Relaxed point defects in AlGaSSe (P63mc)

Each is one defect in a periodic cell, named by the atoms that it adds and removes. Nearby atoms may have rearranged, and its site needn't be the most stable one. Unless it was free, the lattice is the bulk crystal's, which may come from another functional.

S in place of one Ga atom (Al14Ga13S15Se14, charge -1), loosely relaxed in r2SCAN+rVV10:
56
Lattice="7.3228 6.3417 0 -1.8307 9.5126 0 0 0 15.9359" pbc="T T T"
S 0.097 4.453 1.562
S 5.523 7.424 1.747
S 3.8 4.28 1.821
S 1.906 7.53 1.824
S 0.073 10.648 1.794
S 5.53 13.837 1.806
S 3.739 10.555 1.897
Al 0.05 2.329 2.38
Al 1.934 5.382 2.664
Al 0.029 8.51 2.835
Al 1.907 11.674 2.838
Al 5.574 11.692 2.751
Al 5.58 5.38 2.908
Al 3.784 8.455 2.965
S 6.569 8.834 4.415
Ga 1.892 5.231 5.122
Ga 5.459 11.683 5.215
Ga -0.048 8.513 5.321
Ga 1.763 11.526 5.299
Ga 5.477 5.393 5.442
Ga 3.672 8.233 5.468
Se -0.01 3.878 6.01
Se 3.617 4.149 6.449
Se 3.693 10.512 6.424
Se 1.658 7.219 6.505
Se -0.041 10.57 6.471
Se 5.49 13.695 6.541
Se 5.271 7.234 6.917
S -0.006 2.123 9.727
S 1.811 5.267 9.741
S -0.022 8.443 9.731
S 3.625 8.465 9.745
S 1.825 11.618 9.718
S 5.493 11.603 9.735
S 5.487 5.241 9.761
Al -0.006 4.216 10.732
Al 3.649 4.205 10.705
Al 1.809 7.392 10.699
Al 5.478 7.389 10.654
Al -0.004 10.565 10.68
Al 3.649 10.572 10.709
Al 5.494 13.715 10.719
Ga -0.002 4.24 13.215
Ga 3.662 4.218 13.187
Ga 1.83 7.403 13.183
Ga 5.486 7.398 13.151
Ga 0.011 10.567 13.174
Ga 3.661 10.581 13.195
Ga 5.504 13.735 13.201
Se -0.007 2.103 14.39
Se 1.839 5.293 14.408
Se 5.486 5.29 14.389
Se 0.001 8.462 14.413
Se 3.66 8.456 14.392
Se 1.819 11.624 14.42
Se 5.477 11.63 14.432

S in place of one Ga atom (Al14Ga13S15Se14, charge -3), loosely relaxed in r2SCAN+rVV10:
56
Lattice="7.3228 6.3417 0 -1.8307 9.5126 0 0 0 15.9359" pbc="T T T"
S 0.178 4.351 1.484
S 5.485 7.186 1.487
S 0.082 10.52 1.86
S 3.747 4.19 1.989
S 1.956 7.38 2.022
S 3.805 10.482 2.035
S 5.572 13.625 1.974
Al -0.056 2.156 2.201
Al 1.829 5.253 2.884
Al 5.627 5.293 2.865
Al 0.056 8.362 2.905
Al 1.925 11.558 2.915
Al 4.15 8.396 3.083
Al 5.782 11.245 3.071
S 6.308 9.048 4.053
Ga 1.635 5.184 5.427
Ga 5.504 5.525 5.393
Ga -0.037 8.599 5.374
Ga 1.759 11.586 5.359
Ga 3.675 8.301 5.523
Ga 5.64 11.704 5.514
Se 3.675 4.253 6.438
Se -0.159 10.723 6.408
Se 3.664 10.585 6.502
Se 1.712 7.388 6.576
Se 5.458 13.86 6.594
Se -0.018 4.296 6.889
Se 5.392 7.362 6.889
S 1.794 11.63 9.645
S -0.008 2.107 9.667
S 1.851 5.314 9.675
S 5.47 5.252 9.686
S -0.028 8.461 9.669
S 3.606 8.503 9.674
S 5.434 11.646 9.675
Al -0.012 4.253 10.532
Al 5.451 7.402 10.539
Al 3.65 4.216 10.639
Al 1.81 7.424 10.632
Al -0.011 10.57 10.621
Al 5.476 13.743 10.642
Al 3.611 10.603 10.652
Ga -0.01 4.26 13.04
Ga 5.455 7.398 13.043
Ga 3.655 4.214 13.108
Ga 1.818 7.427 13.112
Ga 0.019 10.56 13.112
Ga 3.636 10.59 13.132
Ga 5.495 13.747 13.117
Se -0.027 2.124 14.254
Se 1.815 5.294 14.299
Se 5.474 5.294 14.307
Se 3.651 8.463 14.332
Se 5.485 11.629 14.33
Se -0.017 8.461 14.367
Se 1.808 11.638 14.38

S in place of one Ga atom (Al14Ga13S15Se14, charge -5), loosely relaxed in r2SCAN+rVV10:
56
Lattice="7.3228 6.3417 0 -1.8307 9.5126 0 0 0 15.9359" pbc="T T T"
S 0.159 4.359 1.416
S 5.442 7.171 1.421
S 0.062 10.511 1.789
S 3.727 4.187 1.923
S 1.925 7.369 1.948
S 5.539 13.626 1.899
S 3.799 10.465 1.964
Al -0.084 2.148 2.069
Al 1.805 5.251 2.821
Al 5.608 5.288 2.802
Al 0.025 8.345 2.824
Al 1.913 11.546 2.825
Al 4.151 8.383 3.024
Al 5.776 11.206 3.016
S 6.317 9.021 3.954
Ga 5.488 5.516 5.323
Ga -0.057 8.566 5.286
Ga 1.748 11.554 5.256
Ga 1.608 5.167 5.352
Ga 3.671 8.277 5.457
Ga 5.627 11.681 5.451
Se 3.656 4.216 6.335
Se -0.203 10.717 6.255
Se 3.643 10.562 6.425
Se 1.698 7.377 6.491
Se 5.438 13.84 6.516
Se -0.034 4.305 6.813
Se 5.356 7.325 6.825
S 2.057 5.236 9.642
S -0.003 8.681 9.621
S 5.268 11.576 9.696
S -0.06 2.302 9.838
S 1.802 11.625 9.771
S 5.674 5.266 9.917
S 3.533 8.372 9.853
Al 5.479 7.444 10.641
Al 3.807 4.246 10.671
Al 0.012 4.718 10.674
Al -1.382 7.187 10.737
Al 1.422 7.186 10.715
Al 3.562 10.473 10.71
Al -0.095 10.69 10.686
Ga 3.678 4.236 13.143
Ga 0.02 4.279 13.116
Ga 5.477 7.436 13.144
Ga 1.815 7.452 13.146
Ga 0 10.572 13.19
Ga 3.645 10.574 13.186
Ga 5.551 13.76 13.151
Se -0.011 2.142 14.401
Se 1.864 5.313 14.378
Se 5.504 5.293 14.356
Se 3.655 8.476 14.433
Se 5.474 11.64 14.395
Se 1.819 11.654 14.429
Se 0.005 8.484 14.473

S in place of one Ga atom (Al14Ga13S15Se14, charge -2, atomic moments summing to 0.7 μB), loosely relaxed in r2SCAN+rVV10:
56
Lattice="7.3228 6.3417 0 -1.8307 9.5126 0 0 0 15.9359" pbc="T T T"
S 0.176 4.362 1.443
S 5.469 7.192 1.447
S 3.768 4.196 1.927
S 0.071 10.537 1.854
S 5.595 13.633 1.929
S 1.961 7.401 1.967
S 3.776 10.494 1.977
Al -0.073 2.165 2.15
Al 1.855 5.261 2.783
Al 5.646 5.297 2.795
Al 0.064 8.381 2.872
Al 1.918 11.581 2.875
Al 4.1 8.402 3.004
Al 5.752 11.266 2.98
S 6.252 9.068 3.984
Ga 1.686 5.149 5.307
Ga 5.555 5.519 5.322
Ga 1.799 11.598 5.325
Ga 3.635 8.276 5.447
Ga -0.017 8.587 5.352
Ga 5.599 11.711 5.417
Se 3.7 4.292 6.419
Se -0.118 10.735 6.404
Se 3.671 10.554 6.475
Se 1.688 7.312 6.576
Se 5.47 13.847 6.583
Se -0.012 4.249 6.758
Se 5.413 7.404 6.813
S -0.022 2.118 9.734
S 1.818 5.297 9.729
S 5.465 5.275 9.732
S -0.027 8.466 9.701
S 3.624 8.476 9.72
S 1.803 11.632 9.68
S 5.458 11.634 9.717
Al -0.02 4.24 10.667
Al 3.64 4.216 10.676
Al 1.803 7.418 10.675
Al 5.46 7.403 10.659
Al -0.01 10.576 10.664
Al 3.625 10.589 10.676
Al 5.48 13.747 10.676
Ga 3.646 4.214 13.15
Ga 5.455 7.401 13.148
Ga -0.016 4.256 13.154
Ga 1.813 7.424 13.157
Ga 0.007 10.56 13.156
Ga 3.641 10.585 13.16
Ga 5.493 13.745 13.155
Se -0.02 2.118 14.341
Se 1.826 5.302 14.359
Se 5.471 5.277 14.353
Se -0.022 8.459 14.402
Se 3.634 8.474 14.383
Se 1.806 11.63 14.402
Se 5.465 11.636 14.384

S in place of one Al atom (Al13Ga14S15Se14, charge +1), loosely relaxed in r2SCAN+rVV10:
56
Lattice="7.3228 6.3417 0 -1.8307 9.5126 0 0 0 15.9359" pbc="T T T"
S 5.558 13.744 1.643
S 3.792 4.266 1.691
S 1.851 7.281 1.658
S 3.73 10.56 1.654
S 0.106 10.546 1.759
S -0.002 4.048 1.862
S 5.621 7.542 1.87
Al 0.08 8.491 2.592
Al 3.582 8.479 2.628
Al 1.865 11.586 2.59
Al 1.975 5.225 2.725
Al 5.627 5.229 2.725
Al 5.481 11.667 2.654
S 6.556 8.91 3.201
Ga 0.048 8.328 5.083
Ga 3.605 8.506 5.116
Ga 1.959 11.675 5.085
Ga 5.472 11.679 5.142
Ga 5.57 5.205 5.205
Ga 1.984 5.291 5.195
Ga 0.066 2.098 5.793
Se 0.176 10.48 6.331
Se 3.741 4.191 6.448
Se 0.056 4.341 6.395
Se 1.887 7.389 6.418
Se 5.424 7.354 6.385
Se 3.725 10.566 6.396
Se 5.573 13.741 6.45
S -0.033 2.105 9.729
S 1.794 5.277 9.748
S 5.458 5.28 9.749
S 3.625 8.45 9.75
S -0.034 8.451 9.759
S 1.796 11.623 9.755
S 5.457 11.619 9.75
Al -0.032 4.218 10.727
Al 3.629 4.226 10.735
Al 1.801 7.389 10.736
Al 5.462 7.396 10.726
Al -0.031 10.568 10.737
Al 3.631 10.563 10.735
Al 5.459 13.735 10.735
Ga -0.033 4.206 13.214
Ga 3.636 4.226 13.229
Ga 1.8 7.382 13.228
Ga 5.473 7.401 13.213
Ga -0.03 10.573 13.225
Ga 3.632 10.564 13.225
Ga 5.465 13.741 13.226
Se -0.038 2.106 14.445
Se 1.781 5.264 14.443
Se 5.458 5.295 14.441
Se 3.63 8.441 14.433
Se -0.03 8.454 14.428
Se 1.799 11.626 14.434
Se 5.463 11.62 14.43

S in place of one Al atom (Al13Ga14S15Se14, charge -1), loosely relaxed in r2SCAN+rVV10:
56
Lattice="7.3228 6.3417 0 -1.8307 9.5126 0 0 0 15.9359" pbc="T T T"
S 5.162 7.114 1.358
S 0.124 10.447 1.726
S 5.491 13.678 1.744
S 3.631 4.074 1.788
S 1.76 7.244 1.784
S 3.769 10.509 1.795
S 0.034 4.083 2.071
Al 5.446 5.293 2.559
Al 3.744 8.297 2.577
Al 0.001 8.45 2.658
Al 1.833 11.457 2.676
Al 1.934 5.216 2.842
Al 5.505 11.626 2.815
S 6.737 8.947 3.42
Ga 5.552 5.344 5.086
Ga 0.013 8.465 5.147
Ga 3.694 8.486 5.08
Ga 1.943 11.684 5.154
Ga 1.93 5.356 5.312
Ga 5.544 11.732 5.282
Ga 0.064 2.37 5.599
Se 3.785 4.276 6.449
Se 5.518 7.442 6.393
Se 1.893 7.513 6.438
Se 0.093 10.627 6.388
Se 3.733 10.567 6.408
Se 5.508 13.861 6.461
Se 0.075 4.468 6.66
S -0.011 2.098 9.726
S 1.825 5.281 9.73
S 5.484 5.284 9.732
S 3.657 8.446 9.726
S -0.004 8.455 9.718
S 1.815 11.617 9.712
S 5.477 11.619 9.719
Al -0.008 4.218 10.695
Al 3.657 4.216 10.696
Al 1.826 7.396 10.702
Al 5.485 7.394 10.721
Al -0.004 10.562 10.712
Al 3.649 10.565 10.692
Al 5.493 13.734 10.689
Ga -0.008 4.197 13.177
Ga 3.646 4.198 13.175
Ga 1.811 7.382 13.184
Ga 5.487 7.389 13.207
Ga -0.017 10.557 13.203
Ga 3.645 10.561 13.172
Ga 5.495 13.715 13.165
Se -0.016 2.105 14.426
Se 5.48 5.244 14.366
Se 1.81 5.261 14.394
Se -0.023 8.434 14.4
Se 3.63 8.452 14.384
Se 1.816 11.609 14.403
Se 5.48 11.603 14.387

S in place of one Al atom (Al13Ga14S15Se14, charge -3), loosely relaxed in r2SCAN+rVV10:
56
Lattice="7.3228 6.3417 0 -1.8307 9.5126 0 0 0 15.9359" pbc="T T T"
S 0.157 4.617 1.271
S 5.214 7.06 1.276
S 0.168 10.463 1.671
S 3.721 4.077 1.884
S 3.878 10.479 1.924
S 5.556 13.642 1.903
S 2.019 7.442 1.987
Al 1.811 5.252 2.572
Al 5.563 5.322 2.578
Al 0.072 8.465 2.635
Al 1.879 11.422 2.672
Al 4.208 8.343 2.816
Al 5.883 11.222 2.82
S 6.53 8.918 3.572
Ga 1.711 5.246 5.134
Ga 5.472 5.412 5.128
Ga -0.073 8.505 5.134
Ga 1.818 11.597 5.143
Ga 3.636 8.382 5.248
Ga 5.551 11.701 5.25
Ga -0.25 2.26 5.687
Se 3.649 4.242 6.32
Se 1.729 7.399 6.421
Se -0.06 10.631 6.424
Se 3.66 10.581 6.429
Se 5.434 13.828 6.448
Se 0 4.385 6.729
Se 5.352 7.319 6.727
S -0.007 2.114 9.748
S 1.83 5.291 9.733
S 5.485 5.28 9.734
S -0.005 8.464 9.699
S 3.652 8.465 9.725
S 1.805 11.62 9.691
S 5.48 11.627 9.725
Al -0.002 4.237 10.71
Al 3.66 4.213 10.683
Al 1.824 7.414 10.689
Al 5.48 7.398 10.709
Al -0.001 10.564 10.712
Al 3.64 10.583 10.683
Al 5.501 13.743 10.684
Ga 0.008 4.23 13.201
Ga 3.671 4.209 13.152
Ga 1.832 7.426 13.169
Ga 5.49 7.41 13.199
Ga 0 10.562 13.207
Ga 3.652 10.575 13.16
Ga 5.517 13.732 13.157
Se -0.004 2.115 14.415
Se 1.86 5.304 14.359
Se 5.499 5.258 14.351
Se -0.007 8.444 14.412
Se 3.645 8.477 14.392
Se 1.831 11.628 14.4
Se 5.47 11.629 14.38

S in place of one Al atom (Al13Ga14S15Se14, charge -5), loosely relaxed in r2SCAN+rVV10:
56
Lattice="7.3228 6.3417 0 -1.8307 9.5126 0 0 0 15.9359" pbc="T T T"
S -0.133 4.641 1.311
S 0.32 10.296 1.298
S 5.338 7.336 1.643
S 3.501 4.109 1.929
S 3.613 10.605 1.901
S 5.364 13.818 1.897
S 1.804 7.24 2.02
Al 3.659 8.399 2.623
Al 0.034 8.533 2.572
Al 5.536 11.608 2.602
Al 5.301 5.394 2.666
Al 1.489 11.478 2.771
Al 1.444 4.723 2.876
S 0.794 2.521 3.612
Ga 5.479 5.368 5.134
Ga 3.757 8.541 5.12
Ga 0.038 8.647 5.118
Ga 5.62 11.64 5.139
Ga 1.776 5.357 5.247
Ga 1.855 11.584 5.235
Ga 0.238 2.311 5.731
Se 5.53 13.816 6.303
Se 3.691 4.269 6.412
Se 1.892 7.519 6.373
Se 5.574 7.459 6.444
Se 3.784 10.631 6.425
Se 0.007 4.456 6.744
Se 0.168 10.541 6.726
S 2.006 5.18 9.623
S -0.011 8.602 9.629
S 5.277 11.523 9.663
S -0.078 2.234 9.814
S 5.639 5.24 9.819
S 3.547 8.304 9.79
S 1.798 11.582 9.785
Al 3.794 4.226 10.65
Al -0.013 4.687 10.74
Al 1.414 7.125 10.733
Al 5.468 7.381 10.663
Al 3.571 10.4 10.674
Al -0.113 10.629 10.688
Al 5.918 13.468 10.74
Ga 3.662 4.213 13.124
Ga 3.622 10.496 13.146
Ga 5.488 13.697 13.136
Ga -0.004 4.192 13.159
Ga 1.806 7.366 13.152
Ga 5.465 7.389 13.166
Ga -0.053 10.523 13.182
Se 1.803 11.608 14.346
Se -0.037 2.08 14.426
Se 1.844 5.242 14.391
Se 5.475 5.25 14.377
Se -0.034 8.403 14.407
Se 3.623 8.42 14.428
Se 5.423 11.579 14.361

S in place of one Al atom (Al13Ga14S15Se14, charge -2, atomic moments summing to 0.6 μB), loosely relaxed in r2SCAN+rVV10:
56
Lattice="7.3228 6.3417 0 -1.8307 9.5126 0 0 0 15.9359" pbc="T T T"
S 0.162 4.63 1.285
S 5.268 7.075 1.286
S 0.113 10.488 1.704
S 3.718 4.083 1.839
S 3.856 10.488 1.941
S 2.035 7.441 2.033
S 5.557 13.631 1.99
Al 1.825 5.23 2.586
Al 5.528 5.323 2.58
Al 0.087 8.485 2.637
Al 1.851 11.447 2.66
Al 4.203 8.345 2.777
Al 5.861 11.258 2.78
S 6.488 8.965 3.599
Ga 1.728 5.214 5.127
Ga 5.433 5.41 5.121
Ga -0.048 8.519 5.132
Ga 1.803 11.638 5.125
Ga 3.674 8.368 5.261
Ga 5.551 11.661 5.272
Ga -0.233 2.253 5.71
Se 3.649 4.246 6.352
Se 1.75 7.384 6.37
Se -0.044 10.629 6.413
Se 3.649 10.569 6.376
Se 5.436 13.823 6.372
Se 0.008 4.39 6.727
Se 5.366 7.304 6.73
S 1.831 5.295 9.735
S 5.489 5.277 9.734
S -0.006 8.462 9.691
S 3.649 8.461 9.719
S 1.815 11.616 9.688
S 5.476 11.624 9.723
S -0.007 2.11 9.751
Al -0.003 4.237 10.711
Al 3.66 4.21 10.683
Al 1.821 7.416 10.695
Al 5.477 7.397 10.713
Al 0.006 10.561 10.71
Al 3.643 10.574 10.691
Al 5.504 13.739 10.688
Ga 0.006 4.224 13.198
Ga 3.674 4.206 13.152
Ga 1.834 7.419 13.173
Ga 5.496 7.405 13.201
Ga -0.006 10.556 13.205
Ga 3.653 10.575 13.167
Ga 5.515 13.73 13.16
Se -0.003 2.115 14.415
Se 1.859 5.294 14.356
Se 5.499 5.256 14.353
Se -0.008 8.437 14.413
Se 3.651 8.472 14.391
Se 1.822 11.624 14.396
Se 5.475 11.627 14.381

One interstitial Ga atom (Al32Ga33S32Se32, charge +2, atomic moments summing to 0.7 μB), relaxed in r2SCAN+rVV10:
129
Lattice="14.6456 0 0 7.3228 12.6834 0 0 0 15.9359" pbc="T T T"
S 5.495 1.051 1.786
S 9.16 1.052 1.789
S 3.665 4.22 1.79
S 7.327 4.222 1.773
S 10.991 4.221 1.787
S 14.651 4.203 1.804
S 5.499 7.395 1.787
S 9.159 7.395 1.786
S 12.818 7.391 1.79
S 16.485 7.391 1.79
S 10.972 10.574 1.802
S 14.651 10.569 1.789
S 18.33 10.573 1.803
S 1.81 1.037 1.888
S 12.843 1.037 1.891
S 7.327 10.592 1.892
Al 3.709 2.131 2.792
Al 7.326 2.114 2.761
Al 10.945 2.135 2.793
Al 5.503 5.277 2.761
Al 9.152 5.276 2.76
Al 12.82 5.282 2.776
Al 16.482 5.282 2.777
Al 7.329 8.399 2.793
Al 10.992 8.448 2.775
Al 18.311 8.448 2.776
Al 14.652 8.451 2.768
Al 12.823 11.62 2.775
Al 16.48 11.62 2.775
Al 14.65 2.152 2.885
Al 9.197 11.598 2.883
Al 20.104 11.598 2.886
Ga 9.156 5.278 5.249
Ga 3.672 2.106 5.287
Ga 7.327 2.11 5.25
Ga 10.988 2.111 5.288
Ga 5.504 5.277 5.251
Ga 12.826 5.282 5.263
Ga 16.48 5.281 5.264
Ga 7.333 8.444 5.289
Ga 14.654 8.448 5.254
Ga 10.997 8.451 5.263
Ga 18.315 8.452 5.264
Ga 12.823 11.613 5.263
Ga 16.486 11.614 5.263
Ga 14.652 2.124 5.356
Ga 9.173 11.613 5.354
Ga 20.132 11.616 5.356
Se 5.504 1.043 6.477
Se 9.151 1.046 6.473
Se 1.849 1.057 6.529
Se 12.806 1.06 6.531
Se 3.669 4.227 6.473
Se 7.329 4.22 6.469
Se 10.988 4.231 6.474
Se 14.65 4.249 6.515
Se 5.493 7.386 6.478
Se 9.168 7.386 6.478
Se 12.823 7.394 6.475
Se 16.483 7.394 6.473
Se 7.328 10.546 6.528
Se 11.011 10.549 6.514
Se 18.292 10.549 6.515
Se 14.653 10.56 6.473
S 3.68 2.138 9.665
S 7.312 2.123 9.711
S 10.944 2.138 9.665
S 14.633 2.144 9.684
S 5.484 5.29 9.71
S 9.14 5.289 9.709
S 12.794 5.298 9.702
S 16.475 5.299 9.704
S 7.313 8.429 9.667
S 10.974 8.45 9.706
S 14.635 8.463 9.711
S 18.296 8.455 9.708
S 9.161 11.623 9.688
S 12.814 11.638 9.705
S 16.456 11.64 9.703
S 20.11 11.625 9.684
Al 1.846 1.083 10.579
Al 12.777 1.082 10.582
Al 14.634 4.26 10.644
Al 7.311 10.545 10.581
Al 10.995 10.564 10.644
Al 18.277 10.569 10.645
Al 5.486 1.07 10.68
Al 9.138 1.07 10.68
Al 3.658 4.236 10.68
Al 7.312 4.234 10.689
Al 10.966 4.237 10.68
Al 5.484 7.398 10.68
Al 9.14 7.396 10.68
Al 12.809 7.407 10.687
Al 16.462 7.409 10.687
Al 14.637 10.573 10.687
Ga 1.899 1.116 13.05
Ga 12.723 1.112 13.054
Ga 14.63 4.379 13.142
Ga 7.308 10.482 13.052
Ga 11.097 10.502 13.141
Ga 18.172 10.512 13.143
Ga 5.487 1.066 13.172
Ga 9.13 1.066 13.172
Ga 3.652 4.242 13.172
Ga 7.305 4.235 13.176
Ga 10.964 4.242 13.172
Ga 5.477 7.396 13.171
Ga 9.142 7.396 13.171
Ga 12.811 7.41 13.178
Ga 16.457 7.409 13.179
Ga 14.635 10.57 13.177
Se 14.636 2.117 14.241
Se 9.138 11.64 14.232
Se 20.136 11.641 14.244
Se 3.643 2.118 14.398
Se 7.31 2.122 14.402
Se 10.979 2.118 14.396
Se 5.477 5.293 14.403
Se 9.14 5.292 14.401
Se 12.792 5.299 14.413
Se 16.473 5.298 14.413
Se 7.311 8.47 14.397
Se 10.972 8.451 14.412
Se 14.636 8.465 14.408
Se 18.297 8.455 14.409
Se 12.813 11.639 14.409
Se 16.456 11.641 14.414
Ga 14.643 0.004 15.861

One interstitial Al atom (Al33Ga32S32Se32, charge +2, atomic moments summing to 0.5 μB), relaxed in r2SCAN+rVV10:
129
Lattice="14.6456 0 0 7.3228 12.6834 0 0 0 15.9359" pbc="T T T"
S 1.79 1.019 1.8
S 5.502 1.044 1.769
S 9.161 1.044 1.768
S 12.873 1.018 1.803
S 3.668 4.219 1.769
S 7.332 4.218 1.76
S 10.996 4.22 1.767
S 14.655 4.203 1.786
S 5.499 7.389 1.77
S 9.166 7.389 1.767
S 12.823 7.387 1.781
S 16.487 7.387 1.781
S 7.331 10.614 1.802
S 10.981 10.567 1.786
S 14.655 10.562 1.781
S 18.329 10.567 1.786
Al 5.507 5.27 2.75
Al 9.156 5.271 2.75
Al 3.703 2.122 2.753
Al 7.332 2.111 2.75
Al 10.958 2.124 2.753
Al 14.655 2.144 2.848
Al 12.823 5.277 2.764
Al 16.487 5.277 2.765
Al 7.333 8.407 2.753
Al 10.995 8.443 2.764
Al 14.655 8.446 2.764
Al 18.314 8.443 2.764
Al 9.196 11.596 2.845
Al 12.827 11.616 2.765
Al 16.483 11.616 2.765
Al 20.113 11.595 2.847
Ga 7.333 2.108 5.24
Ga 5.508 5.272 5.239
Ga 9.161 5.273 5.24
Ga 3.664 2.101 5.253
Ga 11.001 2.101 5.252
Ga 14.658 2.109 5.323
Ga 12.83 5.282 5.251
Ga 16.484 5.281 5.252
Ga 11.003 8.446 5.251
Ga 14.658 8.446 5.25
Ga 18.312 8.446 5.252
Ga 7.334 8.453 5.252
Ga 9.17 11.614 5.322
Ga 12.83 11.609 5.252
Ga 16.486 11.609 5.252
Ga 20.146 11.615 5.322
Se 5.501 1.045 6.452
Se 9.164 1.045 6.452
Se 1.85 1.051 6.508
Se 12.814 1.053 6.506
Se 3.671 4.218 6.454
Se 7.333 4.217 6.458
Se 10.995 4.218 6.454
Se 14.655 4.234 6.489
Se 5.501 7.387 6.453
Se 9.164 7.389 6.454
Se 12.827 7.39 6.471
Se 16.485 7.389 6.471
Se 7.333 10.547 6.507
Se 11.008 10.55 6.489
Se 14.656 10.556 6.47
Se 18.304 10.551 6.489
S 3.67 2.127 9.71
S 7.319 2.12 9.727
S 10.969 2.128 9.713
S 14.641 2.129 9.722
S 5.487 5.292 9.726
S 9.149 5.291 9.727
S 12.806 5.295 9.735
S 16.475 5.295 9.736
S 7.32 8.448 9.711
S 10.982 8.456 9.733
S 14.641 8.462 9.737
S 18.302 8.458 9.734
S 9.157 11.628 9.724
S 12.815 11.633 9.734
S 16.468 11.634 9.735
S 20.127 11.63 9.721
Al 1.841 1.073 10.644
Al 12.797 1.072 10.648
Al 7.318 10.559 10.647
Al 5.493 1.067 10.701
Al 9.145 1.068 10.702
Al 3.663 4.236 10.701
Al 7.318 4.235 10.7
Al 10.974 4.237 10.703
Al 14.64 4.245 10.68
Al 5.49 7.4 10.701
Al 9.15 7.399 10.702
Al 12.815 7.408 10.714
Al 16.469 7.409 10.712
Al 10.99 10.569 10.679
Al 14.642 10.573 10.713
Al 18.296 10.572 10.679
Ga 1.893 1.104 13.122
Ga 12.743 1.104 13.126
Ga 7.317 10.501 13.125
Ga 5.496 1.067 13.191
Ga 9.137 1.068 13.192
Ga 3.661 4.241 13.191
Ga 7.314 4.235 13.188
Ga 10.97 4.241 13.193
Ga 14.636 4.376 13.178
Ga 5.484 7.397 13.191
Ga 9.15 7.396 13.193
Ga 12.819 7.41 13.209
Ga 16.464 7.411 13.206
Ga 11.103 10.503 13.177
Ga 18.179 10.509 13.177
Ga 14.642 10.569 13.206
Se 3.66 2.123 14.424
Se 7.318 2.123 14.419
Se 10.976 2.123 14.427
Se 14.644 2.108 14.362
Se 5.486 5.293 14.419
Se 9.146 5.292 14.418
Se 12.795 5.294 14.445
Se 16.482 5.295 14.439
Se 10.975 8.45 14.443
Se 7.318 8.461 14.424
Se 14.643 8.464 14.437
Se 18.307 8.453 14.439
Se 9.14 11.642 14.358
Se 12.82 11.644 14.438
Se 16.465 11.646 14.44
Se 20.147 11.643 14.365
Al 14.644 0.008 15.868
